Relaxed structures: P-4m2 Ga2AsP(001) [zincblende (100)] on C2/m Gd3BiO3(100)

6 cells of Ga2AsP(001) on 2 of Gd3BiO3(100), with [100] along [010]; the film is strained by +0.6% and +0.5% in the plane and −0.4% along its normal. The learned potential PET-MAD placed the film on the substrate, for up to three pairs of terminations. DFT then relaxed up to 6 Å on each side of the interface, with the rest of the substrate held and the rest of the film rigid, and the same atoms of each slab alone.

The interface (24 As, 16 Bi, 48 Ga, 48 Gd, 48 O and 24 P atoms), relaxed in r2SCAN+rVV10:
208
Lattice="-7.8693 0 0 -3.9347 -11.7942 0 0 0 57.6" pbc="T T F"
O -7.871 -8.834 7.211
O -3.936 -8.834 7.211
Bi -5.905 -3.733 7.427
Bi -1.97 -3.733 7.427
Gd -7.872 -6.654 7.836
Gd -3.937 -6.654 7.836
Gd -7.874 -1.168 7.891
Gd -3.939 -1.168 7.891
Gd -9.838 -9.479 8.018
Gd -5.903 -9.479 8.018
O -5.905 -0.04 8.168
O -1.97 -0.04 8.168
O -9.838 -7.317 8.54
O -5.904 -7.317 8.54
O -7.871 -5.965 9.937
O -3.936 -5.965 9.937
O -7.87 -1.449 10.093
O -3.936 -1.449 10.093
Gd -7.873 -3.801 10.245
Gd -3.938 -3.801 10.245
Gd -5.906 -0.3 10.58
Gd -1.971 -0.3 10.58
Bi -7.869 -9.597 10.706
Bi -3.935 -9.597 10.706
Gd -9.838 -6.722 10.727
Gd -5.904 -6.722 10.727
O -5.904 -4.236 11.31
O -1.969 -4.236 11.31
O -5.902 -0.418 12.777
O -1.967 -0.418 12.777
Bi -7.869 -6.848 13.435
Bi -3.935 -6.848 13.435
Gd -9.837 -9.691 13.452
Gd -5.902 -9.691 13.452
Gd -5.902 -4.283 13.543
Gd -1.967 -4.283 13.543
Gd -7.869 -0.874 13.818
Gd -3.935 -0.874 13.818
O -7.869 -3.191 13.906
O -3.935 -3.191 13.906
O -7.869 -10.489 14.241
O -3.935 -10.489 14.241
O -9.837 -9.105 15.646
O -5.902 -9.105 15.646
O -5.902 -4.608 15.981
O -1.967 -4.608 15.981
Gd -9.837 -6.925 16.07
Gd -5.902 -6.925 16.07
Gd -7.869 -3.516 16.344
Gd -3.935 -3.516 16.344
Gd -7.869 -9.903 16.435
Gd -3.935 -9.903 16.435
Bi -5.902 -0.952 16.452
Bi -1.967 -0.952 16.452
O -7.869 -7.382 17.11
O -3.935 -7.382 17.11
O -7.869 -3.576 18.57
O -3.935 -3.576 18.57
Bi -9.837 -10.006 19.228
Bi -5.902 -10.006 19.228
Gd -7.869 -1.054 19.245
Gd -3.935 -1.054 19.245
Gd -7.869 -7.441 19.336
Gd -3.935 -7.441 19.336
Gd -5.902 -4.032 19.611
Gd -1.967 -4.032 19.611
O -9.837 -6.349 19.7
O -5.902 -6.349 19.7
O -5.902 -1.852 20.034
O -1.967 -1.852 20.034
O -7.869 -0.469 21.439
O -3.935 -0.469 21.439
O -7.869 -7.766 21.774
O -3.935 -7.766 21.774
Gd -7.869 -10.083 21.863
Gd -3.935 -10.083 21.863
Gd -9.837 -6.674 22.137
Gd -5.902 -6.674 22.137
Bi -7.869 -4.109 22.245
Bi -3.935 -4.109 22.245
Gd -5.902 -1.267 22.228
Gd -1.967 -1.267 22.228
O -9.837 -10.539 22.903
O -5.902 -10.539 22.903
O -5.91 -6.839 24.344
O -9.841 -6.767 24.356
Gd -5.98 -4.169 25.041
Gd -1.995 -4.207 24.965
Bi -3.974 -1.386 24.986
Bi -7.869 -1.391 25.053
Gd -9.817 -10.677 25.197
Gd -5.855 -10.675 25.155
Gd -7.881 -7.22 25.379
Gd -3.956 -7.214 25.376
O -7.808 -9.54 25.657
O -3.914 -9.526 25.655
O -3.983 -5.021 25.729
O -7.921 -5.053 25.776
O -2.019 -3.688 27.148
O -6.067 -3.66 27.257
O -5.829 -10.93 27.541
O -9.807 -10.932 27.6
Gd -2.192 -1.492 27.663
Gd -7.775 -9.886 27.944
Gd -3.99 -4.378 27.878
Gd -6.043 -1.487 27.933
Gd -3.896 -9.809 28.01
Bi -9.755 -7.244 27.965
Bi -5.829 -7.233 28.004
Gd -7.994 -4.465 27.995
O -4.087 -2.246 28.364
O -8.182 -2.206 28.716
Ga -5.398 -5.744 30.238
Ga -9.37 -8.566 30.276
Ga -0.698 -1.393 30.417
P -3.219 -5.066 30.731
P -7.186 -9.08 30.811
P -2.933 -1.046 30.767
P -7.429 -4.999 30.908
P -3.572 -9.143 30.955
P -6.455 -1.042 31.014
Ga -3.179 -3.083 32.1
Ga -7.248 -7.07 32.193
Ga -3.3 -7.027 32.178
Ga -7.03 -10.976 32.25
Ga -6.995 -3.105 32.296
Ga -10.935 -10.961 32.377
As -1.206 -3.084 33.622
As -5.094 -10.977 33.723
As -8.965 -10.95 33.749
As -9.185 -7.035 33.659
As -5.243 -7.035 33.653
As -5.045 -3.091 33.701
Ga -9.064 -8.985 35.131
Ga -5.132 -9.003 35.112
Ga -5.132 -5.069 35.11
Ga -9.073 -5.038 35.084
Ga -1.213 -1.154 35.115
Ga -5.132 -1.128 35.134
P -7.102 -8.994 36.452
P -3.167 -8.994 36.452
P -7.102 -5.063 36.452
P -3.167 -5.063 36.452
P -7.102 -1.131 36.452
P -3.167 -1.131 36.452
Ga -11.037 -10.96 37.789
Ga -7.102 -10.96 37.789
Ga -7.102 -7.029 37.789
Ga -3.167 -7.029 37.789
Ga -7.102 -3.097 37.789
Ga -3.167 -3.097 37.789
As -9.069 -10.96 39.223
As -5.135 -10.96 39.223
As -9.069 -7.029 39.223
As -5.135 -7.029 39.223
As -5.135 -3.097 39.223
As -1.2 -3.097 39.223
Ga -9.069 -8.994 40.657
Ga -5.135 -8.994 40.657
Ga -9.069 -5.063 40.657
Ga -5.135 -5.063 40.657
Ga -5.135 -1.131 40.657
Ga -1.2 -1.131 40.657
P -7.102 -8.994 41.993
P -3.167 -8.994 41.993
P -7.102 -5.063 41.993
P -3.167 -5.063 41.993
P -7.102 -1.131 41.993
P -3.167 -1.131 41.993
Ga -11.037 -10.96 43.33
Ga -7.102 -10.96 43.33
Ga -7.102 -7.029 43.33
Ga -3.167 -7.029 43.33
Ga -7.102 -3.097 43.33
Ga -3.167 -3.097 43.33
As -9.069 -10.96 44.764
As -5.135 -10.96 44.764
As -9.069 -7.029 44.764
As -5.135 -7.029 44.764
As -5.135 -3.097 44.764
As -1.2 -3.097 44.764
Ga -9.069 -8.994 46.197
Ga -5.135 -8.994 46.197
Ga -9.069 -5.063 46.197
Ga -5.135 -5.063 46.197
Ga -5.135 -1.131 46.197
Ga -1.2 -1.131 46.197
P -7.095 -8.995 47.526
P -3.173 -8.995 47.524
P -7.108 -5.063 47.524
P -3.161 -5.063 47.526
P -7.095 -1.132 47.526
P -3.173 -1.132 47.524
Ga -11.039 -10.959 48.892
Ga -7.105 -10.961 48.896
Ga -7.104 -7.027 48.892
Ga -3.17 -7.03 48.896
Ga -7.105 -3.099 48.896
Ga -3.17 -3.096 48.892
As -5.135 -11.268 50.414
As -9.072 -10.639 50.418
As -9.069 -7.337 50.414
As -5.137 -6.707 50.418
As -5.135 -3.405 50.414
As -1.202 -2.776 50.418
Ga -5.134 -8.988 50.517
Ga -9.068 -5.057 50.517
Ga -5.134 -1.125 50.517

The strained slab of P-4m2 Ga2AsP(001) [zincblende (100)] alone (24 As, 48 Ga and 24 P atoms), relaxed in r2SCAN+rVV10:
96
Lattice="-7.8693 0 0 -3.9347 -11.7942 0 0 0 33.6" pbc="T T F"
Ga -9.074 -9.026 6.831
Ga -5.139 -5.094 6.832
Ga -1.205 -1.163 6.831
P -6.884 -9.025 6.995
P -3.395 -9.025 6.995
P -7.329 -5.094 6.996
P -2.949 -5.094 6.995
P -6.884 -1.162 6.995
P -3.395 -1.162 6.995
Ga -11.041 -10.991 8.423
Ga -7.107 -10.991 8.423
Ga -7.107 -7.06 8.423
Ga -3.172 -7.06 8.423
Ga -7.107 -3.128 8.423
Ga -3.172 -3.128 8.423
As -9.074 -10.997 9.876
As -5.139 -10.986 9.876
As -9.074 -7.054 9.876
As -5.14 -7.066 9.877
As -5.14 -3.123 9.877
As -1.205 -3.134 9.877
Ga -9.074 -9.026 11.302
Ga -5.14 -9.026 11.31
Ga -9.074 -5.094 11.31
Ga -5.14 -5.094 11.302
Ga -5.14 -1.163 11.31
Ga -1.205 -1.163 11.302
P -7.107 -9.027 12.64
P -3.172 -9.027 12.64
P -7.107 -5.096 12.64
P -3.172 -5.096 12.64
P -7.107 -1.164 12.64
P -3.172 -1.164 12.64
Ga -11.042 -10.993 13.976
Ga -7.107 -10.993 13.976
Ga -7.107 -7.061 13.976
Ga -3.172 -7.061 13.976
Ga -7.107 -3.13 13.976
Ga -3.172 -3.13 13.976
As -9.074 -10.993 15.41
As -5.14 -10.993 15.41
As -9.074 -7.061 15.41
As -5.14 -7.061 15.41
As -5.14 -3.13 15.41
As -1.205 -3.13 15.41
Ga -9.074 -9.027 16.844
Ga -5.14 -9.027 16.844
Ga -9.074 -5.096 16.844
Ga -5.14 -5.096 16.844
Ga -5.139 -1.164 16.844
Ga -1.205 -1.164 16.844
P -7.107 -9.027 18.18
P -3.172 -9.027 18.18
P -7.107 -5.096 18.18
P -3.172 -5.096 18.18
P -7.107 -1.164 18.18
P -3.172 -1.164 18.18
Ga -11.042 -10.993 19.517
Ga -7.107 -10.993 19.517
Ga -7.107 -7.061 19.517
Ga -3.172 -7.061 19.517
Ga -7.107 -3.13 19.517
Ga -3.172 -3.13 19.517
As -9.074 -10.993 20.951
As -5.14 -10.993 20.951
As -9.074 -7.061 20.951
As -5.14 -7.061 20.951
As -5.14 -3.13 20.951
As -1.205 -3.13 20.951
Ga -9.074 -9.027 22.384
Ga -5.14 -9.027 22.384
Ga -9.074 -5.096 22.384
Ga -5.14 -5.096 22.384
Ga -5.139 -1.164 22.384
Ga -1.205 -1.164 22.384
P -7.1 -9.027 23.713
P -3.178 -9.027 23.711
P -7.113 -5.096 23.711
P -3.166 -5.096 23.713
P -7.1 -1.165 23.713
P -3.178 -1.164 23.711
Ga -11.044 -10.991 25.079
Ga -7.11 -10.994 25.083
Ga -7.109 -7.06 25.079
Ga -3.175 -7.063 25.083
Ga -7.11 -3.131 25.083
Ga -3.175 -3.128 25.079
As -5.14 -11.301 26.601
As -9.077 -10.671 26.605
As -9.074 -7.369 26.601
As -5.142 -6.74 26.605
As -5.14 -3.438 26.601
As -1.207 -2.809 26.605
Ga -5.139 -9.021 26.704
Ga -9.073 -5.09 26.704
Ga -5.139 -1.158 26.704

The interface (24 As, 16 Bi, 48 Ga, 48 Gd, 48 O and 24 P atoms), relaxed in r2SCAN+rVV10:
208
Lattice="-7.8693 0 0 -3.9347 -11.7942 0 0 0 57.6" pbc="T T F"
O -7.871 -8.834 7.175
O -3.936 -8.834 7.175
Bi -5.905 -3.733 7.39
Bi -1.97 -3.733 7.39
Gd -7.872 -6.654 7.799
Gd -3.937 -6.654 7.799
Gd -7.874 -1.168 7.855
Gd -3.939 -1.168 7.855
Gd -9.838 -9.479 7.982
Gd -5.903 -9.479 7.982
O -5.905 -0.04 8.131
O -1.97 -0.04 8.131
O -9.838 -7.317 8.503
O -5.904 -7.317 8.503
O -7.871 -5.965 9.9
O -3.936 -5.965 9.9
O -7.87 -1.449 10.056
O -3.936 -1.449 10.056
Gd -7.873 -3.801 10.208
Gd -3.938 -3.801 10.208
Gd -5.906 -0.3 10.543
Gd -1.971 -0.3 10.543
Bi -7.869 -9.597 10.669
Bi -3.935 -9.597 10.669
Gd -9.838 -6.722 10.69
Gd -5.904 -6.722 10.69
O -5.904 -4.236 11.273
O -1.969 -4.236 11.273
O -5.902 -0.418 12.74
O -1.967 -0.418 12.74
Gd -9.837 -9.691 13.415
Gd -5.902 -9.691 13.415
Bi -7.869 -6.848 13.399
Bi -3.935 -6.848 13.399
Gd -5.902 -4.283 13.506
Gd -1.967 -4.283 13.506
Gd -7.869 -0.874 13.781
Gd -3.935 -0.874 13.781
O -7.869 -3.191 13.87
O -3.935 -3.191 13.87
O -7.869 -10.489 14.204
O -3.935 -10.489 14.204
O -9.837 -9.105 15.609
O -5.902 -9.105 15.609
O -5.902 -4.608 15.944
O -1.967 -4.608 15.944
Gd -9.837 -6.925 16.033
Gd -5.902 -6.925 16.033
Gd -7.869 -3.516 16.307
Gd -3.935 -3.516 16.307
Gd -7.869 -9.903 16.398
Gd -3.935 -9.903 16.398
Bi -5.902 -0.952 16.415
Bi -1.967 -0.952 16.415
O -7.869 -7.382 17.074
O -3.935 -7.382 17.074
O -7.869 -3.576 18.533
O -3.935 -3.576 18.533
Bi -9.837 -10.006 19.192
Bi -5.902 -10.006 19.192
Gd -7.869 -1.054 19.208
Gd -3.935 -1.054 19.208
Gd -7.869 -7.441 19.299
Gd -3.935 -7.441 19.299
Gd -5.902 -4.032 19.574
Gd -1.967 -4.032 19.574
O -9.837 -6.349 19.663
O -5.902 -6.349 19.663
O -5.902 -1.852 19.997
O -1.967 -1.852 19.997
O -7.869 -0.469 21.402
O -3.935 -0.469 21.402
O -7.869 -7.766 21.737
O -3.935 -7.766 21.737
Gd -7.869 -10.083 21.826
Gd -3.935 -10.083 21.826
Gd -9.837 -6.674 22.1
Gd -5.902 -6.674 22.1
Bi -7.869 -4.109 22.208
Bi -3.935 -4.109 22.208
Gd -5.902 -1.267 22.191
Gd -1.967 -1.267 22.191
O -9.837 -10.539 22.867
O -5.902 -10.539 22.867
O -9.843 -6.762 24.321
O -5.911 -6.827 24.309
Gd -1.997 -4.205 24.931
Gd -5.977 -4.173 25.002
Bi -7.873 -1.389 25.014
Bi -3.978 -1.385 24.953
Gd -5.865 -10.673 25.117
Gd -9.823 -10.674 25.156
Gd -7.882 -7.216 25.344
Gd -3.957 -7.209 25.342
O -7.818 -9.539 25.621
O -3.922 -9.525 25.617
O -7.922 -5.047 25.741
O -3.982 -5.017 25.702
O -2.018 -3.686 27.117
O -6.061 -3.659 27.219
O -5.845 -10.924 27.501
O -9.815 -10.927 27.556
Gd -2.178 -1.489 27.622
Gd -7.794 -9.876 27.908
Bi -9.762 -7.247 27.934
Gd -3.992 -4.377 27.853
Gd -6.035 -1.485 27.873
Gd -3.905 -9.808 27.961
Bi -5.837 -7.227 27.962
Gd -7.991 -4.46 27.952
O -4.076 -2.237 28.327
O -8.163 -2.189 28.678
Ga -5.396 -5.785 30.242
Ga -9.372 -8.532 30.289
Ga -0.682 -1.415 30.407
As -3.111 -5.067 30.776
As -3.032 -1.046 30.812
As -7.081 -9.077 30.86
As -3.669 -9.137 30.997
As -7.518 -4.997 30.951
As -6.345 -1.038 31.039
Ga -7.221 -7.061 32.348
Ga -3.273 -7.026 32.33
Ga -3.172 -3.089 32.276
Ga -7.031 -10.979 32.421
Ga -7.003 -3.089 32.415
Ga -10.942 -10.964 32.498
P -9.16 -7.038 33.712
P -5.217 -7.023 33.705
P -5.066 -3.096 33.745
P -1.191 -3.073 33.679
P -5.085 -10.984 33.776
P -8.984 -10.941 33.797
Ga -9.068 -5.035 35.037
Ga -9.06 -8.982 35.088
Ga -5.126 -9 35.063
Ga -5.128 -5.064 35.067
Ga -1.204 -1.152 35.077
Ga -5.126 -1.127 35.081
As -7.097 -8.992 36.501
As -3.162 -8.992 36.501
As -7.097 -5.061 36.501
As -3.162 -5.061 36.501
As -7.097 -1.129 36.501
As -3.162 -1.129 36.501
Ga -11.031 -10.958 37.935
Ga -7.097 -10.958 37.935
Ga -7.097 -7.026 37.935
Ga -3.162 -7.026 37.935
Ga -7.097 -3.095 37.935
Ga -3.162 -3.095 37.935
P -9.064 -10.958 39.272
P -5.129 -10.958 39.272
P -9.064 -7.026 39.272
P -5.129 -7.026 39.272
P -5.129 -3.095 39.272
P -1.195 -3.095 39.272
Ga -9.064 -8.992 40.608
Ga -5.129 -8.992 40.608
Ga -9.064 -5.061 40.608
Ga -5.129 -5.061 40.608
Ga -5.129 -1.129 40.608
Ga -1.195 -1.129 40.608
As -7.097 -8.992 42.042
As -3.162 -8.992 42.042
As -7.097 -5.061 42.042
As -3.162 -5.061 42.042
As -7.097 -1.129 42.042
As -3.162 -1.129 42.042
Ga -11.031 -10.958 43.476
Ga -7.097 -10.958 43.476
Ga -7.097 -7.026 43.476
Ga -3.162 -7.026 43.476
Ga -7.097 -3.095 43.476
Ga -3.162 -3.095 43.476
P -9.064 -10.958 44.812
P -5.129 -10.958 44.812
P -9.064 -7.026 44.812
P -5.129 -7.026 44.812
P -5.129 -3.095 44.812
P -1.195 -3.095 44.812
Ga -9.064 -8.992 46.149
Ga -5.129 -8.992 46.149
Ga -9.064 -5.061 46.149
Ga -5.129 -5.061 46.149
Ga -5.129 -1.129 46.149
Ga -1.195 -1.129 46.149
As -7.099 -8.997 47.566
As -3.162 -8.995 47.568
As -7.097 -5.064 47.568
As -3.165 -5.066 47.566
As -7.099 -1.134 47.566
As -3.162 -1.132 47.568
Ga -11.033 -10.961 49.023
Ga -7.099 -10.961 49.026
Ga -7.098 -7.029 49.023
Ga -3.165 -7.029 49.026
Ga -7.099 -3.098 49.026
Ga -3.163 -3.098 49.023
P -5.13 -11.17 50.446
P -9.064 -10.731 50.449
P -9.065 -7.239 50.446
P -5.129 -6.799 50.449
P -5.131 -3.307 50.446
P -1.195 -2.868 50.449
Ga -5.132 -8.983 50.55
Ga -9.066 -5.052 50.55
Ga -5.132 -1.121 50.55

The strained slab of P-4m2 Ga2AsP(001) [zincblende (100)] alone (24 As, 48 Ga and 24 P atoms), relaxed in r2SCAN+rVV10:
96
Lattice="-7.8693 0 0 -3.9347 -11.7942 0 0 0 33.6" pbc="T T F"
Ga -9.082 -9.021 6.841
Ga -5.147 -5.089 6.841
Ga -1.213 -1.158 6.841
As -6.786 -9.02 6.997
As -3.509 -9.02 6.997
As -7.443 -5.088 6.997
As -2.851 -5.089 6.997
As -6.786 -1.157 6.997
As -3.509 -1.157 6.997
Ga -11.05 -10.986 8.533
Ga -7.115 -10.986 8.533
Ga -7.115 -7.054 8.533
Ga -3.18 -7.054 8.533
Ga -7.115 -3.123 8.533
Ga -3.18 -3.123 8.533
P -9.082 -10.979 9.888
P -5.148 -10.993 9.889
P -9.082 -7.062 9.889
P -5.147 -7.048 9.888
P -5.147 -3.13 9.889
P -1.213 -3.116 9.888
Ga -9.081 -9.021 11.227
Ga -5.147 -9.021 11.218
Ga -9.081 -5.089 11.218
Ga -5.147 -5.089 11.227
Ga -5.147 -1.158 11.218
Ga -1.212 -1.158 11.227
As -7.114 -9.022 12.652
As -3.179 -9.022 12.652
As -7.114 -5.09 12.652
As -3.179 -5.09 12.652
As -7.114 -1.159 12.652
As -3.179 -1.159 12.652
Ga -11.049 -10.988 14.086
Ga -7.114 -10.988 14.086
Ga -7.114 -7.056 14.086
Ga -3.179 -7.056 14.086
Ga -7.114 -3.125 14.086
Ga -3.179 -3.125 14.086
P -9.081 -10.988 15.422
P -5.147 -10.988 15.422
P -9.081 -7.056 15.422
P -5.147 -7.056 15.422
P -5.147 -3.125 15.422
P -1.212 -3.125 15.422
Ga -9.081 -9.022 16.759
Ga -5.147 -9.022 16.759
Ga -9.081 -5.09 16.759
Ga -5.147 -5.09 16.759
Ga -5.147 -1.159 16.759
Ga -1.212 -1.159 16.759
As -7.114 -9.022 18.193
As -3.179 -9.022 18.193
As -7.114 -5.09 18.193
As -3.179 -5.09 18.193
As -7.114 -1.159 18.193
As -3.179 -1.159 18.193
Ga -11.049 -10.988 19.626
Ga -7.114 -10.988 19.626
Ga -7.114 -7.056 19.626
Ga -3.179 -7.056 19.626
Ga -7.114 -3.125 19.626
Ga -3.179 -3.125 19.626
P -9.081 -10.988 20.963
P -5.147 -10.988 20.963
P -9.081 -7.056 20.963
P -5.147 -7.056 20.963
P -5.147 -3.125 20.963
P -1.212 -3.125 20.963
Ga -9.081 -9.022 22.3
Ga -5.147 -9.022 22.3
Ga -9.081 -5.09 22.3
Ga -5.147 -5.09 22.3
Ga -5.147 -1.159 22.3
Ga -1.212 -1.159 22.3
As -7.116 -9.027 23.717
As -3.179 -9.025 23.718
As -7.114 -5.094 23.718
As -3.182 -5.095 23.717
As -7.116 -1.164 23.717
As -3.179 -1.162 23.718
Ga -11.05 -10.991 25.174
Ga -7.117 -10.991 25.176
Ga -7.115 -7.059 25.174
Ga -3.182 -7.059 25.176
Ga -7.117 -3.128 25.176
Ga -3.18 -3.128 25.174
P -5.148 -11.2 26.596
P -9.081 -10.761 26.599
P -9.082 -7.268 26.596
P -5.147 -6.829 26.599
P -5.148 -3.337 26.596
P -1.212 -2.898 26.599
Ga -5.149 -9.013 26.701
Ga -9.084 -5.082 26.701
Ga -5.149 -1.151 26.701
